Relaxed surfaces of In2SeS (Pmn21)

Miller indices refer to the conventional cell with roughly a = 4.0 Å, b = 4.6 Å, c = 11.0 Å. A slab's termination, or an adsorbate's site, needn't be the most stable one. Unless it was free, the lattice is the bulk crystal's, which may come from another functional.

A (010) slab (12 In, 6 S and 6 Se atoms), relaxed in r2SCAN+rVV10 with the first 12 atoms held:
24
Lattice="4.0413 0 0 0 10.8792 0 0 0 30.1509" pbc="T T F"
Se 2.021 1.582 11.738
In 2.021 6.704 12.116
In 0 1.264 13.467
Se 0 7.021 13.845
S 0 3.726 14.045
In 0 9.562 14.544
In 2.021 4.123 15.607
S 2.021 9.165 16.106
Se 2.021 1.582 16.306
In 2.021 6.704 16.684
In 0 1.264 18.034
Se 0 7.021 18.413
Se 2.021 1.322 6.773
In 0 1.639 8.242
S 0 3.911 9.395
In 0 10.272 10.086
In 2.021 4.14 10.904
S 2.021 8.959 11.054
S 0 3.52 19.097
In 0 9.579 19.247
In 2.021 4.832 20.064
S 2.021 9.351 20.756
In 2.021 7.078 21.909
Se 0 6.761 23.378

A (010) slab (12 In, 6 S and 6 Se atoms), relaxed in r2SCAN+rVV10:
24
Lattice="4.0413 0 0 0 10.8792 0 0 0 30.1037" pbc="T T F"
S 0 4.161 6.859
In 2.021 3.848 8.153
Se 2.021 1.411 9.25
In 2.021 5.952 10.127
In 0 1.348 10.926
Se 0 7.281 11.312
S 0 3.759 11.759
In 0 9.763 12.287
In 2.021 4.119 13.359
S 2.021 9.226 13.797
Se 2.021 1.61 14.065
In 2.021 6.757 14.302
In 0 1.317 15.801
Se 0 7.05 16.039
S 0 3.786 16.306
In 0 9.559 16.745
In 2.021 4.323 17.817
S 2.021 9.198 18.345
Se 2.021 1.841 18.792
In 2.021 6.788 19.178
In 0 0.512 19.977
Se 0 6.851 20.854
In 0 9.288 21.951
S 2.021 9.601 23.245

A (011) slab (12 In, 6 S and 6 Se atoms), relaxed in r2SCAN+rVV10 with the first 8 atoms held:
24
Lattice="4.0413 0 0 0 11.7993 0 0 0 28.0664" pbc="T T F"
S 2.021 2.355 12.473
S 0 8.341 12.679
In 0 5.848 13.099
In 2.021 0.309 13.96
In 2.021 9.312 13.966
In 0 3.885 15.091
Se 0 1.272 15.431
Se 2.021 7.24 15.593
Se 2.021 3.062 6.947
S 0 6.401 8.207
In 0 3.77 8.285
In 2.021 7.158 9.473
In 2.021 9.861 10.238
In 0 2.466 10.816
Se 0 11.423 10.787
Se 2.021 5.41 11.414
S 2.021 4.169 16.663
In 0 7.365 17.399
S 0 10.038 17.403
In 2.021 11.515 17.794
In 2.021 2.459 18.5
In 0 5.941 19.861
Se 0 3.189 19.956
S 2.021 6.501 21.083

A (110) slab (16 In, 8 S and 8 Se atoms), relaxed in r2SCAN+rVV10 with the first 16 atoms held:
32
Lattice="6.0989 0 0 0 10.8792 0 0 0 24.2286" pbc="T T F"
In 2.48 6.757 10.197
In 5.637 9.615 10.292
S 2.854 1.714 10.527
Se 5.921 3.858 10.543
S 6.071 7.154 10.675
Se 3.003 9.297 10.659
In 3.287 4.175 10.91
In 0.345 1.317 11.005
In 5.902 6.757 13.223
In 2.959 9.615 13.318
S 0.176 1.714 13.554
Se 3.243 3.858 13.569
S 3.393 7.154 13.702
Se 0.326 9.297 13.686
In 0.609 4.175 13.937
In 3.766 1.317 14.032
Se 2.716 3.938 7.359
S 5.734 1.622 7.516
Se 5.898 9.235 7.629
S 2.867 7.224 7.707
In 2.439 9.723 7.824
In 3.299 1.528 7.945
In 0.177 3.97 7.858
In 5.386 6.657 7.867
In 2.947 6.967 16.284
In 0.86 1.218 16.362
In 3.807 4.284 16.405
In 6.069 9.41 16.371
S 3.379 1.784 16.522
Se 0.348 3.795 16.599
S 0.512 7.062 16.712
Se 3.53 9.378 16.87

A (012) slab (32 In, 16 S and 16 Se atoms), relaxed in r2SCAN+rVV10 with the first 32 atoms held:
64
Lattice="8.0826 0 0 0 14.2062 0 0 0 26.8005" pbc="T T F"
Se 2.021 10.815 10.668
Se 6.062 10.815 10.668
S 0 13.94 11.057
S 4.041 13.94 11.057
In 2.021 3.712 11.162
In 6.062 3.712 11.162
In 0 7.462 11.183
In 4.041 7.462 11.183
In 2.021 1.043 11.997
In 6.062 1.043 11.997
In 0 11.683 12.196
In 4.041 11.683 12.196
Se 0 5.067 12.282
Se 4.041 5.067 12.282
S 2.021 8.162 12.634
S 6.062 8.162 12.634
Se 2.021 13.752 14.166
Se 6.062 13.752 14.166
S 0 2.671 14.555
S 4.041 2.671 14.555
In 2.021 6.649 14.66
In 6.062 6.649 14.66
In 0 10.399 14.681
In 4.041 10.399 14.681
In 2.021 3.98 15.495
In 6.062 3.98 15.495
In 0 0.414 15.694
In 4.041 0.414 15.694
Se 0 8.004 15.78
Se 4.041 8.004 15.78
S 2.021 11.099 16.132
S 6.062 11.099 16.132
Se 0.062 1.522 6.211
Se 3.987 1.476 6.299
In 0.195 5.321 6.454
Se 1.927 7.703 6.958
In 1.861 0.115 7.22
Se 6.058 7.073 7.339
S 4.124 10.674 7.453
S 7.965 10.734 7.452
In 6.221 0.609 7.671
In 3.887 3.399 7.964
In 2.027 11.768 8.274
In 6.028 12.079 8.407
In 3.989 8.24 8.461
In 8.017 8.368 8.505
S 6.18 3.229 8.7
S 2.034 4.578 8.83
Se 1.958 3.147 17.956
Se 6.334 4.434 18.074
In 6.027 9.937 18.332
In 2.04 10.224 18.439
In 8.026 13.718 18.356
In 3.986 13.919 18.444
In 3.893 4.482 18.721
In 6.276 7.21 19.027
In 1.872 7.659 19.424
S 6.096 0.678 19.461
Se 7.98 11.301 19.476
Se 4.122 11.389 19.467
S 1.897 0.204 19.766
S 3.985 6.411 20.183
S 0.092 6.378 20.378
In 0.068 2.336 20.513
